Relaxed structures from a DFT study of N on Ge's site in Ge (Fd-3m); at the measured lattice

They can include metastable forms, forms that only their symmetry keeps from distorting, and reference structures, such as a clean host or a free molecule. Many lattices were held, and may come from another functional. Learned potentials proposed many of the starting structures, and made any amorphous part.

A supercell with the defect (215 Ge and 1 N atoms, charge +1), relaxed in r2SCAN:
216
Lattice="-16.9712 0.0001 0 -0.0001 16.9732 0 0 0 -16.9735" pbc="T T T"
Ge -1.934 9.382 -16.454
Ge -16.454 11.833 -16.458
Ge -16.267 0.705 -16.269
Ge -10.623 0.692 -16.269
Ge -4.95 0.705 -16.267
Ge -13.439 3.536 -16.267
Ge -7.766 3.549 -16.268
Ge -2.121 3.535 -16.267
Ge -16.26 6.353 -16.259
Ge -10.609 6.365 -16.267
Ge -4.901 6.414 -16.265
Ge -13.427 9.186 -16.258
Ge -7.78 9.194 -16.267
Ge -10.609 12.019 -16.269
Ge -4.963 12.027 -16.259
Ge -13.489 14.799 -16.264
Ge -7.779 14.848 -16.267
Ge -2.129 14.861 -16.258
Ge -12.022 2.12 -14.857
Ge -6.362 2.125 -14.856
Ge -0.706 2.121 -14.854
Ge -9.19 4.953 -14.856
Ge -3.527 4.961 -14.86
Ge -6.354 7.788 -14.86
Ge -0.676 7.849 -14.921
Ge -14.92 10.577 -14.921
Ge -9.193 10.609 -14.854
Ge -3.466 10.639 -14.921
Ge -12.03 13.429 -14.861
Ge -0.738 13.367 -14.921
Ge -14.858 16.257 -14.861
Ge -9.194 16.265 -14.857
Ge -14.843 4.945 -14.846
Ge -12.014 7.773 -14.845
Ge -6.37 13.444 -14.845
Ge -3.542 16.273 -14.845
Ge -2.122 6.414 -13.486
Ge -4.901 9.193 -13.486
Ge -13.489 12.022 -13.491
Ge -16.265 14.798 -13.491
Ge -13.441 0.7 -13.441
Ge -7.781 0.708 -13.438
Ge -2.12 0.705 -13.438
Ge -16.267 3.535 -13.438
Ge -10.607 3.533 -13.438
Ge -4.947 3.541 -13.44
Ge -13.433 6.361 -13.433
Ge -7.774 6.367 -13.44
Ge -16.26 9.187 -13.425
Ge -10.609 9.195 -13.438
Ge -7.78 12.02 -13.438
Ge -2.129 12.027 -13.425
Ge -10.614 14.846 -13.441
Ge -4.954 14.854 -13.433
Ge -0.705 4.982 -12.054
Ge -12.053 10.608 -12.055
Ge -6.333 10.611 -12.054
Ge -0.708 16.234 -12.055
Ge -14.853 2.12 -12.025
Ge -9.192 2.123 -12.024
Ge -3.531 2.125 -12.025
Ge -12.018 4.949 -12.021
Ge -6.363 4.952 -12.024
Ge -14.843 7.773 -12.017
Ge -9.19 7.784 -12.025
Ge -3.527 7.788 -12.033
Ge -0.707 10.608 -12.024
Ge -14.857 13.43 -12.035
Ge -9.195 13.434 -12.025
Ge -3.542 13.444 -12.017
Ge -12.022 16.266 -12.026
Ge -6.366 16.269 -12.021
Ge -16.269 0.692 -10.623
Ge -10.608 0.706 -10.608
Ge -4.949 0.708 -10.605
Ge -13.439 3.534 -10.606
Ge -7.779 3.535 -10.607
Ge -2.119 3.549 -10.621
Ge -16.267 6.366 -10.607
Ge -10.607 6.366 -10.605
Ge -4.948 6.367 -10.613
Ge -13.439 9.195 -10.608
Ge -7.766 9.196 -10.621
Ge -2.121 9.194 -10.607
Ge -16.267 12.02 -10.609
Ge -10.623 12.018 -10.623
Ge -4.949 12.02 -10.607
Ge -13.44 14.847 -10.616
Ge -7.781 14.848 -10.606
Ge -2.12 14.849 -10.608
Ge -12.02 2.123 -9.195
Ge -6.363 2.122 -9.194
Ge -0.705 2.123 -9.195
Ge -14.853 4.953 -9.192
Ge -9.192 4.952 -9.194
Ge -3.531 4.953 -9.197
Ge -12.022 7.784 -9.192
Ge -6.362 7.784 -9.197
Ge -0.707 7.782 -9.193
Ge -14.851 10.609 -9.195
Ge -9.192 10.61 -9.195
Ge -3.533 10.609 -9.193
Ge -12.021 13.436 -9.199
Ge -6.362 13.435 -9.192
Ge -0.706 13.436 -9.195
Ge -14.851 16.266 -9.199
Ge -9.191 16.267 -9.195
Ge -3.531 16.265 -9.192
Ge -13.438 0.709 -7.781
Ge -7.779 0.706 -7.778
Ge -2.118 0.692 -7.764
Ge -10.608 3.536 -7.778
Ge -4.949 3.533 -7.78
Ge -16.269 3.551 -7.764
Ge -13.441 6.369 -7.772
Ge -7.781 6.366 -7.78
Ge -2.12 6.365 -7.777
Ge -16.267 9.196 -7.778
Ge -10.622 9.197 -7.764
Ge -4.949 9.195 -7.777
Ge -13.437 12.021 -7.78
Ge -7.764 12.018 -7.764
Ge -2.119 12.019 -7.778
Ge -16.266 14.85 -7.78
Ge -10.605 14.849 -7.781
Ge -4.946 14.846 -7.772
Ge -14.851 2.127 -6.365
Ge -9.191 2.123 -6.366
Ge -3.531 2.12 -6.364
Ge -6.366 4.949 -6.368
Ge -12.021 4.954 -6.365
Ge -14.858 7.789 -6.356
Ge -9.194 7.784 -6.364
Ge -3.542 7.773 -6.372
Ge -0.706 10.609 -6.362
Ge -14.84 13.447 -6.374
Ge -9.187 13.436 -6.365
Ge -3.526 13.429 -6.356
Ge -12.016 16.271 -6.37
Ge -6.361 16.266 -6.365
Ge -0.707 4.983 -6.333
Ge -12.051 10.611 -6.335
Ge -6.332 10.608 -6.333
Ge -0.704 16.237 -6.336
Ge -4.954 6.361 -4.953
Ge -2.13 9.185 -4.959
Ge -16.257 12.03 -4.962
Ge -13.431 14.856 -4.954
Ge -16.266 0.708 -4.949
Ge -10.605 0.709 -4.948
Ge -4.946 0.7 -4.945
Ge -13.44 3.543 -4.946
Ge -7.781 3.534 -4.947
Ge -2.12 3.536 -4.947
Ge -16.265 6.419 -4.897
Ge -10.614 6.369 -4.945
Ge -13.488 9.192 -4.898
Ge -7.779 9.195 -4.947
Ge -10.607 12.021 -4.949
Ge -4.896 12.022 -4.897
Ge -7.771 14.847 -4.945
Ge -2.124 14.799 -4.898
Ge -12.021 2.127 -3.534
Ge -6.361 2.12 -3.533
Ge -0.706 2.123 -3.534
Ge -3.542 4.945 -3.543
Ge -14.857 4.963 -3.529
Ge -9.195 4.953 -3.533
Ge -12.03 7.789 -3.528
Ge -6.37 7.773 -3.543
Ge -0.738 7.849 -3.466
Ge -14.915 10.641 -3.471
Ge -9.192 10.609 -3.534
Ge -3.466 10.577 -3.466
Ge -12.012 13.446 -3.545
Ge -6.352 13.43 -3.529
Ge -0.675 13.372 -3.471
Ge -14.84 16.276 -3.545
Ge -9.187 16.266 -3.534
Ge -3.526 16.257 -3.528
Ge -13.437 0.708 -2.12
Ge -7.764 0.692 -2.117
Ge -2.119 0.705 -2.118
Ge -16.267 3.537 -2.119
Ge -4.949 3.535 -2.119
Ge -10.622 3.551 -2.117
Ge -13.489 6.419 -2.121
Ge -7.779 6.366 -2.119
Ge -2.129 6.353 -2.125
Ge -10.609 9.196 -2.118
Ge -4.962 9.187 -2.125
Ge -13.424 12.03 -2.129
Ge -7.778 12.02 -2.119
Ge -10.607 14.85 -2.12
Ge -4.896 14.798 -2.121
Ge -16.256 14.863 -2.129
Ge -16.452 9.385 -1.933
Ge -1.931 11.835 -1.933
Ge -14.851 2.123 -0.708
Ge -9.192 2.123 -0.709
Ge -3.533 2.121 -0.708
Ge -12.053 4.983 -0.707
Ge -6.333 4.982 -0.71
Ge -0.707 4.952 -0.707
Ge -14.92 7.849 -0.676
Ge -9.193 7.782 -0.708
Ge -3.466 7.849 -0.738
Ge -12.025 10.609 -0.708
Ge -6.363 10.608 -0.707
N -0.707 10.609 -0.708
Ge -14.915 13.372 -0.739
Ge -9.192 13.436 -0.708
Ge -3.466 13.367 -0.675
Ge -12.051 16.236 -0.71
Ge -6.332 16.234 -0.707
Ge -0.706 16.263 -0.708
